Relaxed surfaces of Cs2HfTe3 (Cmcm)

Miller indices refer to the conventional cell with roughly a = 13.6 Å, b = 10.2 Å, c = 7.7 Å. A slab's termination, or an adsorbate's site, needn't be the most stable one. Unless it was free, the lattice is the bulk crystal's, which may come from another functional.

A (100) slab (8 Cs, 4 Hf and 12 Te atoms), relaxed in r2SCAN+rVV10:
24
Lattice="7.6194 0 0 0 10.1803 0 0 0 27.23" pbc="T T F"
Te 0 5.09 8.176
Te 3.81 5.09 8.176
Cs 5.715 1.83 8.352
Cs 1.905 8.351 8.352
Hf 1.905 4.254 10.108
Hf 5.715 5.927 10.108
Te 1.905 1.55 10.208
Te 5.715 8.631 10.208
Te 0 5.09 12.063
Te 3.81 5.09 12.063
Cs 5.715 1.732 12.402
Cs 1.905 8.448 12.402
Cs 1.905 3.358 14.828
Cs 5.715 6.822 14.828
Te 0 0 15.167
Te 3.81 0 15.167
Te 5.715 3.541 17.022
Te 1.905 6.64 17.022
Hf 5.715 0.836 17.122
Hf 1.905 9.344 17.122
Cs 1.905 3.26 18.878
Cs 5.715 6.92 18.878
Te 0 0 19.054
Te 3.81 0 19.054

A (311) slab (12 Cs, 6 Hf and 18 Te atoms), relaxed in r2SCAN+rVV10 with the first 12 atoms held:
36
Lattice="11.3951 0 0 0.5473 12.7042 0 0 0 26.7674" pbc="T T F"
Te 4.773 6.649 11.819
Hf 2.708 4.938 12.769
Cs 11.024 8.423 12.916
Te 3.324 10.661 13.042
Te 11.307 4.574 13.133
Cs 7.146 12.669 13.269
Cs 0.085 0.729 13.499
Te 7.32 8.824 13.634
Te 3.907 2.736 13.725
Cs 7.603 4.975 13.852
Hf 4.523 8.46 13.999
Te 2.459 6.749 14.948
Te 10.612 2.386 8.057
Te 6.412 0.254 8.851
Cs 6.289 4.106 9.239
Hf 8.996 0.714 9.506
Cs 1.771 8.167 9.604
Te 9.618 6.382 9.702
Cs 7.393 9.36 9.897
Cs 2.553 0.582 10.023
Te 2.202 4.383 9.967
Te 10.881 11.226 10.349
Hf 10.816 4.087 10.371
Te 8.771 2.418 11.61
Te 9.856 10.98 15.157
Te 7.745 2.172 16.418
Hf 7.811 9.311 16.396
Cs 4.131 0.111 16.745
Te 5.03 9.015 16.8
Cs 11.234 4.038 16.87
Te 9.009 7.016 17.065
Cs 5.46 5.231 17.163
Hf 9.631 12.684 17.262
Cs 0.943 9.292 17.528
Te 0.272 0.44 17.916
Te 8.014 11.012 18.711

A (201) slab (12 Cs, 6 Hf and 18 Te atoms), relaxed in r2SCAN+rVV10 with the first 14 atoms held:
36
Lattice="10.1803 0 0 -5.0902 10.195 0 0 0 31.0519" pbc="T T F"
Cs 3.362 1.125 12.737
Cs 1.728 5.764 13.252
Te 0 2.487 14.071
Te 1.587 9.965 14.26
Hf 4.27 9.965 14.26
Te 5.09 7.249 14.449
Cs 6.818 3.972 15.268
Cs -1.728 8.611 15.784
Te 0 5.334 16.603
Hf 0.82 2.618 16.792
Te 3.504 2.618 16.792
Te 5.09 10.096 16.98
Cs 3.362 6.819 17.799
Cs 6.818 1.264 18.315
Cs 2.011 0.246 8.441
Te 5.42 1.805 8.793
Te 5.383 6.664 8.897
Te 1.695 4.091 9.587
Hf 4.369 4.171 9.566
Cs 1.679 8.328 9.848
Cs 8.437 3.301 10.699
Te 4.917 9.775 11.446
Hf 5.901 7.147 11.714
Te -1.608 7.343 11.863
Te 5.09 4.39 12.178
Te 0 8.194 18.874
Te 6.698 5.24 19.189
Hf -0.811 5.436 19.338
Te 0.173 2.808 19.606
Cs -3.347 9.282 20.353
Cs 3.411 4.255 21.204
Hf 0.721 8.412 21.486
Te 3.395 8.493 21.465
Te -0.293 5.919 22.155
Te 4.76 0.583 22.259
Cs 8.17 2.142 22.611

A (111) slab (8 Cs, 4 Hf and 12 Te atoms), relaxed in r2SCAN+rVV10 with the first 10 atoms held:
24
Lattice="8.473 0 0 2.3572 11.1486 0 0 0 26.7239" pbc="T T F"
Te 3.859 9.928 11.38
Hf 2.565 1.414 11.523
Cs 2.667 6.395 12.079
Te 4.614 3.09 12.563
Cs 9.064 11.015 12.972
Cs 7.882 4.607 13.752
Te 1.502 1.383 14.161
Cs 5.806 9.227 14.645
Hf 3.551 3.06 15.201
Te 4.614 5.694 15.344
Te 4.947 8.008 7.708
Cs 10.668 10.775 8.144
Cs 6 4.614 9.202
Te 4.613 0.624 9.556
Hf 5.995 9.203 9.831
Te 0.827 2.979 10.251
Te 7.533 7.59 11.347
Te 9.413 8.032 15.377
Te 5.289 1.495 16.473
Hf 2.478 6.42 16.893
Te 1.503 3.85 17.168
Cs 2.473 11.009 17.522
Cs 6.278 4.848 18.58
Te 3.526 7.615 19.016

A (110) slab (8 Cs, 4 Hf and 12 Te atoms), relaxed in r2SCAN+rVV10:
24
Lattice="7.6194 0 0 0 8.473 0 0 0 32.3435" pbc="T T F"
Cs 1.905 0.355 8.534
Te 5.715 1.975 9.624
Te 0 6.554 10.777
Te 3.81 6.554 10.777
Cs 1.905 3.349 11.243
Hf 5.715 0.054 11.5
Hf 1.905 7.422 12.724
Cs 5.715 4.225 13.309
Te 3.82 0.913 13.452
Te 7.609 0.913 13.452
Te 1.905 5.564 14.677
Cs 5.715 7.233 15.941
Cs 1.905 2.195 16.403
Te 5.715 3.864 17.667
Te 0.01 0.043 18.891
Te 3.8 0.043 18.891
Cs 1.905 5.204 19.035
Hf 5.715 2.007 19.619
Hf 1.905 0.902 20.844
Cs 5.715 6.079 21.101
Te 0 2.875 21.566
Te 3.809 2.875 21.566
Te 1.905 7.453 22.72
Cs 5.715 0.601 23.809

A (310) slab (12 Cs, 6 Hf and 18 Te atoms), relaxed in r2SCAN+rVV10 with the first 18 atoms held:
36
Lattice="7.6194 0 0 0 16.7054 0 0 0 31.0888" pbc="T T F"
Te 1.905 14.343 12.837
Te 0 1.629 13.196
Te 3.81 1.629 13.196
Te 0 7.45 13.765
Te 3.81 7.45 13.765
Te 5.715 11.442 14.124
Cs 5.715 15.298 14.643
Cs 5.715 4.34 15.045
Hf 5.715 8.989 15.212
Hf 1.905 7.49 15.877
Cs 1.905 12.14 16.044
Cs 1.905 1.181 16.446
Te 1.905 5.037 16.965
Te 0 9.029 17.323
Te 3.81 9.029 17.323
Te 0 14.85 17.893
Te 3.81 14.85 17.893
Te 5.715 2.136 18.252
Cs 1.905 2.984 8.375
Te 3.814 0.047 9.624
Te 7.615 0.047 9.624
Te 5.715 4.081 10.013
Cs 5.715 13.797 10.982
Hf 5.715 1.609 11.056
Hf 1.905 0.091 11.721
Cs 1.905 4.711 12.104
Cs 1.905 10.464 12.481
Cs 5.715 6.016 18.608
Cs 5.715 11.768 18.985
Hf 5.715 16.389 19.368
Hf 1.905 14.871 20.032
Cs 1.905 2.682 20.107
Te 1.905 12.399 21.076
Te 0.004 16.432 21.465
Te 3.805 16.432 21.465
Cs 5.715 13.495 22.714

A (001) slab (8 Cs, 4 Hf and 12 Te atoms), relaxed in r2SCAN+rVV10:
24
Lattice="8.473 0 0 -2.3572 8.1385 0 0 0 31.6189" pbc="T T F"
Te 3.292 4.505 8.136
Cs -1.265 4.726 9.167
Cs 3.586 7.812 10.217
Te 1.027 1.184 10.391
Hf 2.636 3.354 10.428
Te 4.886 3.022 11.964
Te 1.415 5.226 12.038
Cs 2.695 0.164 13.862
Hf 3.553 4.732 13.933
Cs -0.511 2.56 14.005
Te 5.049 6.926 14.079
Te 4.609 2.883 15.78
Te 1.507 5.256 15.839
Te 1.067 1.212 17.54
Cs 6.627 5.579 17.614
Hf 2.563 3.406 17.686
Cs 3.421 7.974 17.757
Te 4.701 2.913 19.581
Te 1.23 5.117 19.655
Hf 3.48 4.784 21.191
Te 5.089 6.955 21.228
Cs 2.53 0.326 21.402
Cs 7.38 3.412 22.452
Te 2.824 3.633 23.483

A (221) slab (12 Cs, 6 Hf and 18 Te atoms), relaxed in r2SCAN+rVV10 with the first 16 atoms held:
36
Lattice="8.473 0 0 2.3572 17.276 0 0 0 29.2196" pbc="T T F"
Cs 5.524 3.34 12.421
Te 5.163 11.886 12.594
Te 7.069 7.33 13.037
Cs 6.707 15.876 13.209
Te 2.257 4.881 13.578
Te 7.618 0.419 13.846
Cs 8.783 11.214 13.851
Hf 1.193 2.341 14.291
Hf 8.681 6.32 14.929
Te 2.257 8.242 15.373
Cs 3.449 14.723 15.369
Te 7.618 3.78 15.641
Cs 5.524 10.061 16.011
Te 2.805 1.331 16.183
Te 7.069 14.051 16.626
Cs 4.35 5.321 16.798
Cs 3.278 1.095 8.269
Cs 7.691 13.418 9.373
Te 2.195 11.085 9.451
Te 6.657 0.398 9.662
Te 4.305 15.253 9.669
Hf 3.373 12.972 10.904
Hf 2.445 16.829 11.336
Te 2.146 1.448 11.695
Cs 3.571 8.337 11.774
Te 9.9 14.287 12.306
Te 2.332 11.65 16.914
Cs 6.304 0.324 17.446
Te 7.729 7.213 17.524
Hf 1.314 9.108 17.883
Hf 8.859 12.965 18.315
Te 3.217 8.263 19.557
Te 7.927 10.684 19.551
Cs 4.541 12.519 19.846
Te 10.037 14.852 19.768
Cs 6.596 7.566 20.951

A (101) slab (16 Cs, 8 Hf and 24 Te atoms), relaxed in r2SCAN+rVV10 with the first 20 atoms held:
48
Lattice="10.1803 0 0 0 15.543 0 0 0 28.34" pbc="T T F"
Te 5.09 3.906 11.804
Te 0 11.678 11.804
Te 1.587 6.537 12.51
Hf 4.27 6.537 12.51
Hf 0.82 14.308 12.51
Te 3.504 14.308 12.51
Te 0 1.395 13.216
Te 5.09 9.167 13.216
Cs 8.453 4.76 13.509
Cs 6.818 12.532 13.509
Cs 3.362 2.409 14.831
Cs 1.728 10.181 14.831
Te 5.09 5.774 15.124
Te 0 13.546 15.124
Te 6.677 0.633 15.83
Hf 9.36 0.633 15.83
Hf 5.91 8.404 15.83
Te 8.594 8.404 15.83
Te 0 3.263 16.536
Te 5.09 11.034 16.536
Te 4.681 3.035 7.751
Te 0.41 10.807 7.751
Cs 1.317 7.022 8.179
Cs 3.774 14.793 8.179
Hf 5.876 4.801 9.357
Hf 9.394 12.573 9.357
Te 8.571 4.842 9.475
Te 6.7 12.613 9.475
Te 4.795 7.316 9.709
Te 0.295 15.088 9.709
Cs 1.697 3.128 10.276
Cs 3.393 10.9 10.276
Cs 7.042 0.837 10.795
Cs 8.228 8.608 10.795
Cs 1.952 6.333 17.545
Cs 3.138 14.104 17.545
Cs 6.787 4.041 18.064
Cs 8.484 11.812 18.064
Te 5.386 7.625 18.631
Te 9.885 15.396 18.631
Te 3.481 2.328 18.865
Te 1.609 10.099 18.865
Hf 0.786 2.368 18.983
Hf 4.304 10.139 18.983
Cs 6.407 0.148 20.161
Cs 8.864 7.919 20.161
Te 9.771 4.134 20.589
Te 5.5 11.905 20.589
